Relaxed structures: R-3m Bi2GeTe4(0001) on Fm-3m PbF2(111)

1 cell of Bi2GeTe4(0001) on 1 of PbF2(111), with [11-20] along [10-1]; the film is strained by −3.8% and −3.8% in the plane and +4.3% along its normal. The learned potential PET-MAD placed the film on the substrate, for up to three pairs of terminations. DFT then relaxed up to 6 Å on each side of the interface, with the rest of the substrate held and the rest of the film rigid, and the same atoms of each slab alone.

The strained slab of R-3m Bi2GeTe4(0001) alone (4 Bi, 2 Ge and 8 Te atoms), relaxed in r2SCAN+rVV10:
14
Lattice="4.1675 0 0 -2.0838 3.6092 0 0 0 40.32" pbc="T T F"
Te 0.025 2.436 7.118
Bi 0.025 0.029 8.939
Te 2.105 1.229 11.117
Ge 0.02 2.427 12.813
Te 0.02 0.024 14.519
Bi 2.105 1.226 16.69
Te 0.02 2.43 18.515
Te 0.02 0.023 21.804
Bi 2.104 1.225 23.63
Te 0.019 2.429 25.802
Ge 0.02 0.021 27.506
Te 2.106 1.228 29.201
Bi 0.025 2.43 31.379
Te 0.023 0.026 33.202
